Relaxed structures: P-3m1 Sb2Te(0001) on P63/mmc Nb2AlC(0001)

7 cells of Sb2Te(0001) on 13 of Nb2AlC(0001), with [1-540] along [7-5-20]; the film is strained by −2.2% and −2.2% in the plane and +3.6% along its normal. The learned potential PET-MAD placed the film on the substrate, for up to three pairs of terminations. DFT then relaxed up to 6 Å on each side of the interface, with the rest of the substrate held and the rest of the film rigid, and the same atoms of each slab alone.

The interface (26 Al, 26 C, 52 Nb, 42 Sb and 21 Te atoms), relaxed in r2SCAN+rVV10:
167
Lattice="-3.0966 10.7269 0 -7.7415 -8.0452 0 0 0 43.2" pbc="T T F"
Al -7.737 -6.26 6.816
Al -6.189 -3.578 6.816
Al -7.737 -0.896 6.816
Al -4.64 -0.896 6.816
Al -1.544 -0.896 6.816
Al -9.285 1.786 6.816
Al -6.189 1.786 6.816
Al -3.092 1.786 6.816
Al -7.737 4.467 6.816
Al -4.64 4.467 6.816
Al -1.544 4.467 6.816
Al -6.189 7.149 6.816
Al -3.092 7.149 6.816
Nb -7.743 -4.472 9.032
Nb -4.646 -4.472 9.032
Nb -9.291 -1.79 9.032
Nb -6.194 -1.79 9.032
Nb -3.098 -1.79 9.032
Nb -7.743 0.892 9.032
Nb -4.646 0.892 9.032
Nb -1.549 0.892 9.032
Nb -9.291 3.574 9.032
Nb -6.194 3.574 9.032
Nb -3.098 3.574 9.032
Nb -4.646 6.255 9.032
Nb -3.098 8.937 9.032
C -6.194 -5.363 10.268
C -7.742 -2.681 10.268
C -4.646 -2.682 10.268
C -9.291 0 10.268
C -6.194 0 10.268
C -3.097 0 10.268
C -0.001 0 10.268
C -7.742 2.682 10.268
C -4.646 2.682 10.268
C -1.549 2.682 10.268
C -6.194 5.364 10.268
C -3.097 5.364 10.268
C -4.646 8.045 10.268
Nb -7.741 -6.257 11.521
Nb -6.193 -3.576 11.521
Nb -7.741 -0.894 11.521
Nb -4.645 -0.894 11.521
Nb -1.548 -0.894 11.521
Nb -9.29 1.788 11.521
Nb -6.193 1.788 11.521
Nb -3.097 1.788 11.521
Nb -7.742 4.47 11.521
Nb -4.645 4.47 11.521
Nb -1.548 4.47 11.521
Nb -6.193 7.151 11.521
Nb -3.097 7.151 11.521
Al -7.741 -4.47 13.751
Al -4.645 -4.47 13.751
Al -9.29 -1.788 13.751
Al -6.193 -1.788 13.751
Al -3.097 -1.788 13.751
Al -7.741 0.894 13.751
Al -4.645 0.894 13.751
Al -1.548 0.894 13.751
Al -9.29 3.576 13.751
Al -6.193 3.576 13.751
Al -3.097 3.576 13.751
Al -4.645 6.257 13.751
Al -3.097 8.939 13.751
Nb -7.737 -6.252 15.998
Nb -6.202 -3.577 15.996
Nb -7.765 -0.892 15.997
Nb -4.647 -0.895 15.956
Nb -1.532 -0.901 15.987
Nb -9.302 1.796 16.006
Nb -6.199 1.804 15.962
Nb -3.09 1.799 15.958
Nb -7.744 4.483 16.004
Nb -4.638 4.505 16.002
Nb -1.544 4.491 16.006
Nb -6.184 7.147 16.006
Nb -3.096 7.16 16.038
C -4.658 -2.688 17.226
C -6.197 0.002 17.197
C -3.1 0 17.194
C -7.745 2.696 17.237
C -4.644 2.684 17.198
C -1.541 2.677 17.234
C -6.199 -5.362 17.288
C -7.753 -2.682 17.274
C -9.304 0.004 17.283
C -0.001 -0.001 17.272
C -6.196 5.366 17.283
C -3.095 5.374 17.287
C -4.649 8.036 17.277
Nb -6.197 -1.789 18.417
Nb -3.109 -1.782 18.411
Nb -7.739 0.893 18.416
Nb -4.649 0.889 18.376
Nb -1.562 0.881 18.426
Nb -6.186 3.56 18.433
Nb -3.106 3.563 18.42
Nb -7.768 -4.481 18.487
Nb -4.65 -4.457 18.479
Nb -9.284 3.56 18.484
Nb -3.112 8.919 18.541
Nb -9.309 -1.783 18.564
Nb -4.641 6.26 18.567
Sb -7.219 4.454 20.844
Sb -8.118 -6.628 20.859
Sb -6.49 -2.971 20.876
Sb -8.833 0.501 20.907
Sb -3.033 4.764 20.897
Sb -5.283 8.312 20.908
Sb -4.684 0.927 21.093
Sb -8.748 -1.94 22.474
Sb -5.175 5.882 22.481
Sb -3.257 9.639 22.498
Sb -6.217 -5.297 22.634
Sb -6.824 1.974 22.741
Sb -2.689 2.277 22.724
Sb -4.498 -1.444 22.761
Sb -6.619 -0.409 24.762
Sb -2.497 -0.054 24.775
Sb -4.878 3.363 24.779
Sb -3.124 7.23 24.824
Sb -8.421 -4.278 24.882
Sb -4.235 -3.892 24.892
Sb -9.098 3.017 24.89
Sb -6.435 -2.866 26.442
Sb -8.868 0.582 26.442
Sb -4.665 0.965 26.442
Sb -0.463 1.349 26.442
Sb -7.098 4.413 26.442
Sb -2.896 4.797 26.442
Sb -5.329 8.245 26.442
Te -6.213 -5.294 29.135
Te -8.646 -1.846 29.135
Te -4.443 -1.463 29.135
Te -6.876 1.985 29.135
Te -2.674 2.368 29.135
Te -5.107 5.816 29.135
Te -3.337 9.647 29.135
Sb -8.424 -4.273 30.873
Sb -4.221 -3.89 30.873
Sb -6.654 -0.442 30.873
Sb -2.452 -0.059 30.873
Sb -9.088 3.006 30.873
Sb -4.885 3.389 30.873
Sb -3.115 7.22 30.873
Te -6.434 -2.865 32.844
Te -8.867 0.583 32.844
Te -4.664 0.966 32.844
Te -0.462 1.349 32.844
Te -7.097 4.414 32.844
Te -2.895 4.797 32.844
Te -5.328 8.245 32.844
Sb -6.207 -5.289 34.853
Sb -8.64 -1.841 34.853
Sb -4.438 -1.458 34.853
Sb -6.871 1.99 34.853
Sb -2.668 2.373 34.853
Sb -5.102 5.821 34.853
Sb -3.332 9.652 34.853
Te -8.424 -4.27 36.575
Te -4.222 -3.887 36.575
Te -6.655 -0.439 36.575
Te -2.452 -0.056 36.575
Te -9.088 3.009 36.575
Te -4.885 3.392 36.575
Te -3.116 7.223 36.575

The strained slab of P-3m1 Sb2Te(0001) alone (42 Sb and 21 Te atoms), relaxed in r2SCAN+rVV10:
63
Lattice="-3.0966 10.7269 0 -7.7415 -8.0452 0 0 0 28.8" pbc="T T F"
Sb -6.481 -2.822 6.593
Sb -8.914 0.626 6.594
Sb -4.712 1.008 6.594
Sb -0.509 1.392 6.594
Sb -7.145 4.455 6.593
Sb -2.942 4.838 6.595
Sb -5.377 8.287 6.594
Sb -6.259 -5.247 8.154
Sb -8.691 -1.801 8.154
Sb -4.49 -1.418 8.154
Sb -6.922 2.031 8.153
Sb -2.72 2.412 8.155
Sb -5.153 5.86 8.153
Sb -3.386 9.692 8.154
Sb -8.473 -4.227 10.516
Sb -4.269 -3.844 10.515
Sb -6.703 -0.396 10.516
Sb -2.501 -0.014 10.517
Sb -9.136 3.053 10.515
Sb -4.934 3.434 10.516
Sb -3.165 7.265 10.514
Sb -6.484 -2.825 12.074
Sb -8.916 0.623 12.074
Sb -4.714 1.006 12.074
Sb -0.511 1.389 12.074
Sb -7.147 4.454 12.074
Sb -2.944 4.837 12.074
Sb -5.378 8.285 12.074
Te -6.261 -5.254 14.767
Te -8.694 -1.806 14.767
Te -4.492 -1.423 14.767
Te -6.925 2.025 14.767
Te -2.722 2.409 14.767
Te -5.155 5.856 14.767
Te -3.386 9.687 14.767
Sb -8.472 -4.233 16.505
Sb -4.27 -3.85 16.505
Sb -6.703 -0.402 16.505
Sb -2.5 -0.019 16.505
Sb -9.136 3.046 16.505
Sb -4.933 3.429 16.505
Sb -3.164 7.26 16.505
Te -6.482 -2.825 18.476
Te -8.915 0.623 18.476
Te -4.713 1.006 18.476
Te -0.51 1.389 18.476
Te -7.146 4.454 18.476
Te -2.943 4.837 18.476
Te -5.376 8.285 18.476
Sb -6.256 -5.249 20.485
Sb -8.689 -1.801 20.485
Sb -4.487 -1.418 20.485
Sb -6.92 2.03 20.485
Sb -2.717 2.413 20.485
Sb -5.15 5.861 20.485
Sb -3.381 9.692 20.485
Te -8.473 -4.23 22.207
Te -4.27 -3.847 22.207
Te -6.703 -0.399 22.207
Te -2.501 -0.016 22.207
Te -9.136 3.049 22.207
Te -4.934 3.432 22.207
Te -3.164 7.263 22.207

The interface (26 Al, 26 C, 52 Nb, 42 Sb and 21 Te atoms), relaxed in r2SCAN+rVV10:
167
Lattice="-3.0966 10.7269 0 -7.7415 -8.0452 0 0 0 43.2" pbc="T T F"
Al -7.737 -6.26 6.635
Al -6.189 -3.578 6.635
Al -7.737 -0.896 6.635
Al -4.64 -0.896 6.635
Al -1.544 -0.896 6.635
Al -9.285 1.786 6.635
Al -6.189 1.786 6.635
Al -3.092 1.786 6.635
Al -7.737 4.467 6.635
Al -4.64 4.467 6.635
Al -1.544 4.467 6.635
Al -6.189 7.149 6.635
Al -3.092 7.149 6.635
Nb -7.743 -4.472 8.851
Nb -4.646 -4.472 8.851
Nb -9.291 -1.79 8.851
Nb -6.194 -1.79 8.851
Nb -3.098 -1.79 8.851
Nb -7.743 0.892 8.851
Nb -4.646 0.892 8.851
Nb -1.549 0.892 8.851
Nb -9.291 3.574 8.851
Nb -6.194 3.574 8.851
Nb -3.098 3.574 8.851
Nb -4.646 6.255 8.851
Nb -3.098 8.937 8.851
C -6.194 -5.363 10.087
C -7.742 -2.681 10.087
C -4.646 -2.682 10.087
C -9.291 0 10.087
C -6.194 0 10.087
C -3.097 0 10.087
C -0.001 0 10.087
C -7.742 2.682 10.087
C -4.646 2.682 10.087
C -1.549 2.682 10.087
C -6.194 5.364 10.087
C -3.097 5.364 10.087
C -4.646 8.045 10.087
Nb -7.741 -6.257 11.34
Nb -6.193 -3.576 11.34
Nb -7.741 -0.894 11.34
Nb -4.645 -0.894 11.34
Nb -1.548 -0.894 11.34
Nb -9.29 1.788 11.34
Nb -6.193 1.788 11.34
Nb -3.097 1.788 11.34
Nb -7.742 4.47 11.34
Nb -4.645 4.47 11.34
Nb -1.548 4.47 11.34
Nb -6.193 7.151 11.34
Nb -3.097 7.151 11.34
Al -7.741 -4.47 13.57
Al -4.645 -4.47 13.57
Al -9.29 -1.788 13.57
Al -6.193 -1.788 13.57
Al -3.097 -1.788 13.57
Al -7.741 0.894 13.57
Al -4.645 0.894 13.57
Al -1.548 0.894 13.57
Al -9.29 3.576 13.57
Al -6.193 3.576 13.57
Al -3.097 3.576 13.57
Al -4.645 6.257 13.57
Al -3.097 8.939 13.57
Nb -7.731 -6.226 15.815
Nb -7.723 -0.906 15.805
Nb -4.653 -0.884 15.829
Nb -1.547 -0.882 15.777
Nb -9.284 1.792 15.773
Nb -6.185 1.792 15.821
Nb -3.097 1.802 15.829
Nb -7.731 4.481 15.83
Nb -4.652 4.465 15.823
Nb -1.545 4.46 15.834
Nb -6.213 7.15 15.806
Nb -3.098 7.15 15.773
Nb -6.191 -3.569 15.866
C -9.298 -0.007 17
C -10.831 2.674 17.002
C -4.64 8.051 16.998
C -6.191 -5.366 17.097
C -7.745 -2.691 17.097
C -4.65 -2.678 17.092
C -6.2 -0.008 17.094
C -3.094 0.012 17.053
C -7.735 2.673 17.051
C -4.648 2.682 17.11
C -1.539 2.68 17.105
C -6.201 5.368 17.098
C -3.108 5.359 17.051
Nb -9.299 -1.774 18.23
Nb -3.076 -1.796 18.222
Nb -7.766 0.881 18.227
Nb -1.531 0.87 18.228
Nb -9.306 3.547 18.232
Nb -4.644 6.274 18.223
Nb -3.096 8.93 18.207
Nb -4.642 0.883 18.31
Nb -6.204 3.565 18.315
Nb -3.101 3.576 18.315
Nb -7.723 -4.464 18.378
Nb -4.672 -4.466 18.364
Nb -6.193 -1.814 18.365
Te -6.12 -5.844 20.641
Te -4.251 -2.35 20.64
Te -6.468 1.446 20.578
Te -2.705 1.74 20.563
Te -4.815 4.852 20.566
Te -8.233 -2.524 20.654
Te -3.092 8.934 20.936
Sb -6.319 -1.084 22.52
Sb -7.071 6.034 22.542
Sb -8.31 -4.957 22.584
Sb -2.211 -0.753 22.674
Sb -8.851 2.297 22.668
Sb -2.9 6.519 22.663
Sb -4.65 2.689 23.018
Te -8.618 -0.122 24.456
Te -0.228 0.672 24.536
Te -5.135 7.558 24.49
Te -6.213 -3.566 24.75
Te -4.457 0.25 24.718
Te -6.875 3.756 24.734
Te -2.631 4.088 24.731
Sb -5.982 -5.983 26.714
Sb -8.415 -2.535 26.714
Sb -4.213 -2.152 26.714
Sb -6.646 1.296 26.714
Sb -2.443 1.679 26.714
Sb -4.876 5.127 26.714
Sb -3.107 8.958 26.714
Te -8.195 -4.96 28.453
Te -6.426 -1.129 28.453
Te -2.223 -0.746 28.453
Te -8.859 2.319 28.453
Te -4.656 2.702 28.453
Te -7.089 6.15 28.453
Te -2.887 6.533 28.453
Sb -6.204 -3.553 31.142
Sb -8.637 -0.105 31.142
Sb -4.434 0.278 31.142
Sb -0.232 0.661 31.142
Sb -6.867 3.726 31.142
Sb -2.665 4.109 31.142
Sb -5.098 7.557 31.142
Sb -5.978 -5.977 32.701
Sb -8.411 -2.529 32.701
Sb -4.208 -2.146 32.701
Sb -6.641 1.302 32.701
Sb -2.439 1.685 32.701
Sb -4.872 5.133 32.701
Sb -3.103 8.964 32.701
Sb -8.191 -4.957 35.071
Sb -6.422 -1.126 35.071
Sb -2.22 -0.742 35.071
Sb -8.855 2.322 35.071
Sb -4.653 2.705 35.071
Sb -7.086 6.153 35.071
Sb -2.883 6.536 35.071
Sb -6.202 -3.552 36.63
Sb -8.635 -0.104 36.63
Sb -4.433 0.279 36.63
Sb -0.23 0.662 36.63
Sb -6.866 3.727 36.63
Sb -2.663 4.11 36.63
Sb -5.096 7.558 36.63

The strained slab of P-3m1 Sb2Te(0001) alone (42 Sb and 21 Te atoms), relaxed in r2SCAN+rVV10:
63
Lattice="-3.0966 10.7269 0 -7.7415 -8.0452 0 0 0 28.8" pbc="T T F"
Te -5.984 -5.993 6.591
Te -8.418 -2.545 6.591
Te -4.215 -2.162 6.591
Te -6.648 1.286 6.591
Te -2.446 1.669 6.591
Te -4.879 5.117 6.591
Te -3.109 8.948 6.591
Sb -8.195 -4.97 8.31
Sb -6.426 -1.139 8.31
Sb -2.223 -0.755 8.31
Sb -8.859 2.309 8.31
Sb -4.656 2.692 8.31
Sb -7.089 6.14 8.31
Sb -2.887 6.524 8.31
Te -6.208 -3.565 10.318
Te -8.641 -0.117 10.318
Te -4.439 0.266 10.318
Te -0.236 0.649 10.318
Te -6.872 3.714 10.318
Te -2.669 4.097 10.318
Te -5.102 7.545 10.318
Sb -5.987 -5.995 12.293
Sb -8.42 -2.547 12.293
Sb -4.217 -2.164 12.293
Sb -6.65 1.284 12.293
Sb -2.448 1.667 12.293
Sb -4.881 5.115 12.293
Sb -3.111 8.946 12.293
Te -8.2 -4.972 14.033
Te -6.43 -1.141 14.033
Te -2.228 -0.758 14.033
Te -8.863 2.307 14.033
Te -4.661 2.69 14.033
Te -7.094 6.138 14.033
Te -2.891 6.521 14.033
Sb -6.208 -3.565 16.721
Sb -8.641 -0.117 16.721
Sb -4.439 0.266 16.721
Sb -0.236 0.649 16.721
Sb -6.872 3.714 16.721
Sb -2.669 4.097 16.721
Sb -5.102 7.545 16.721
Sb -5.982 -5.989 18.28
Sb -8.415 -2.541 18.28
Sb -4.213 -2.158 18.28
Sb -6.646 1.29 18.28
Sb -2.443 1.673 18.28
Sb -4.876 5.121 18.28
Sb -3.107 8.952 18.28
Sb -8.196 -4.969 20.651
Sb -6.427 -1.137 20.651
Sb -2.224 -0.754 20.651
Sb -8.86 2.31 20.651
Sb -4.657 2.694 20.651
Sb -7.09 6.141 20.651
Sb -2.888 6.525 20.651
Sb -6.207 -3.564 22.209
Sb -8.64 -0.116 22.209
Sb -4.437 0.267 22.209
Sb -0.235 0.65 22.209
Sb -6.87 3.715 22.209
Sb -2.668 4.098 22.209
Sb -5.101 7.546 22.209

The interface (26 Al, 26 C, 52 Nb, 42 Sb and 21 Te atoms), relaxed in r2SCAN+rVV10:
167
Lattice="-3.0966 10.7269 0 -7.7415 -8.0452 0 0 0 43.2" pbc="T T F"
Nb -7.739 -6.259 6.857
Nb -6.191 -3.577 6.857
Nb -7.739 -0.895 6.857
Nb -4.642 -0.895 6.857
Nb -1.546 -0.895 6.857
Nb -9.287 1.787 6.857
Nb -6.191 1.787 6.857
Nb -3.094 1.787 6.857
Nb -7.739 4.468 6.857
Nb -4.642 4.468 6.857
Nb -1.546 4.468 6.857
Nb -6.191 7.15 6.857
Nb -3.094 7.15 6.857
C -6.19 -5.366 8.028
C -7.739 -2.684 8.028
C -4.642 -2.684 8.028
C -9.287 -0.003 8.028
C -6.19 -0.003 8.028
C -3.094 -0.003 8.028
C -10.835 2.679 8.028
C -7.739 2.679 8.028
C -4.642 2.679 8.028
C -1.546 2.679 8.028
C -6.19 5.361 8.028
C -3.094 5.361 8.028
C -4.642 8.043 8.028
Nb -7.737 -4.471 9.28
Nb -4.641 -4.471 9.28
Nb -9.285 -1.789 9.28
Nb -6.189 -1.789 9.28
Nb -3.092 -1.789 9.28
Nb -7.737 0.893 9.28
Nb -4.641 0.893 9.28
Nb -1.544 0.893 9.28
Nb -9.285 3.575 9.28
Nb -6.189 3.575 9.28
Nb -3.092 3.575 9.28
Nb -4.641 6.256 9.28
Nb -3.092 8.938 9.28
Al -7.741 -6.257 11.516
Al -6.193 -3.576 11.516
Al -7.741 -0.894 11.516
Al -4.645 -0.894 11.516
Al -1.548 -0.894 11.516
Al -9.29 1.788 11.516
Al -6.193 1.788 11.516
Al -3.097 1.788 11.516
Al -7.742 4.47 11.516
Al -4.645 4.47 11.516
Al -1.548 4.47 11.516
Al -6.193 7.151 11.516
Al -3.097 7.151 11.516
Nb -7.746 -4.481 13.746
Nb -4.645 -4.473 13.749
Nb -9.299 -1.79 13.724
Nb -6.19 -1.794 13.728
Nb -7.741 0.901 13.725
Nb -4.637 0.897 13.747
Nb -6.192 3.577 13.749
Nb -4.649 6.259 13.746
Nb -3.106 8.947 13.743
Nb -3.092 -1.786 13.753
Nb -1.549 0.894 13.767
Nb -9.294 3.579 13.751
Nb -3.101 3.571 13.751
C -6.2 -5.367 15.001
C -7.745 -2.689 14.964
C -4.643 -2.683 14.987
C -9.297 0.006 14.964
C -6.188 0 14.967
C -3.089 0 15.012
C -0.004 0.009 15.012
C -7.741 2.685 14.988
C -4.641 2.681 15.004
C -1.558 2.676 15.011
C -6.195 5.365 14.993
C -3.103 5.364 14.984
C -4.648 8.054 15.002
Nb -6.198 -3.573 16.221
Nb -7.745 -0.895 16.173
Nb -4.645 -0.894 16.223
Nb -9.289 1.788 16.218
Nb -6.195 1.782 16.227
Nb -7.74 4.476 16.245
Nb -1.554 4.473 16.216
Nb -3.095 7.155 16.222
Nb -7.747 -6.25 16.276
Nb -1.543 -0.895 16.278
Nb -3.105 1.785 16.274
Nb -4.655 4.474 16.25
Nb -6.191 7.144 16.252
Al -7.743 -4.351 18.45
Al -4.686 -4.424 18.407
Al -9.272 -1.776 18.366
Al -6.221 -1.762 18.367
Al -3.099 -1.827 18.422
Al -7.748 0.847 18.37
Al -6.213 3.524 18.411
Al -9.257 3.589 18.416
Al -3.131 3.616 18.42
Al -4.582 6.274 18.412
Al -4.736 0.845 18.465
Al -3.001 8.878 18.451
Al -1.559 0.908 18.554
Sb -7.749 -0.919 20.536
Sb -10.262 2.469 20.732
Sb -1.661 3.224 20.728
Sb -3.538 -0.42 20.753
Sb -5.32 -4.383 21.069
Sb -5.928 2.893 21.059
Sb -4.197 6.761 21.083
Sb -5.506 -1.853 22.43
Sb -8.06 1.496 22.41
Sb -1.914 5.64 22.442
Sb -7.307 -5.901 22.586
Sb -3.614 1.951 22.601
Sb -6.183 5.331 22.586
Sb -4.508 9.25 22.593
Sb -7.497 -3.346 24.784
Sb -3.322 -2.923 24.754
Sb -9.968 0.113 24.778
Sb -5.731 0.512 24.787
Sb -1.541 0.882 24.795
Sb -8.191 3.926 24.766
Sb -3.949 4.329 24.754
Sb -5.303 -4.356 26.374
Sb -7.736 -0.908 26.374
Sb -3.534 -0.525 26.374
Sb -10.169 2.54 26.374
Sb -5.967 2.923 26.374
Sb -1.764 3.306 26.374
Sb -4.197 6.754 26.374
Te -7.292 -5.76 29.067
Te -5.522 -1.929 29.067
Te -7.955 1.519 29.067
Te -3.753 1.902 29.067
Te -6.186 5.35 29.067
Te -1.983 5.733 29.067
Te -4.416 9.181 29.067
Sb -7.511 -3.334 30.805
Sb -3.309 -2.951 30.805
Sb -9.944 0.114 30.805
Sb -5.742 0.497 30.805
Sb -1.539 0.88 30.805
Sb -8.175 3.945 30.805
Sb -3.972 4.328 30.805
Te -5.303 -4.354 32.776
Te -7.736 -0.907 32.776
Te -3.533 -0.523 32.776
Te -10.169 2.541 32.776
Te -5.966 2.925 32.776
Te -1.764 3.308 32.776
Te -4.197 6.756 32.776
Sb -7.293 -5.754 34.785
Sb -5.523 -1.923 34.785
Sb -7.957 1.525 34.785
Sb -3.754 1.908 34.785
Sb -6.187 5.356 34.785
Sb -1.984 5.739 34.785
Sb -4.418 9.187 34.785
Te -7.515 -3.333 36.507
Te -3.312 -2.95 36.507
Te -9.948 0.115 36.507
Te -5.745 0.498 36.507
Te -1.543 0.881 36.507
Te -8.178 3.946 36.507
Te -3.976 4.329 36.507
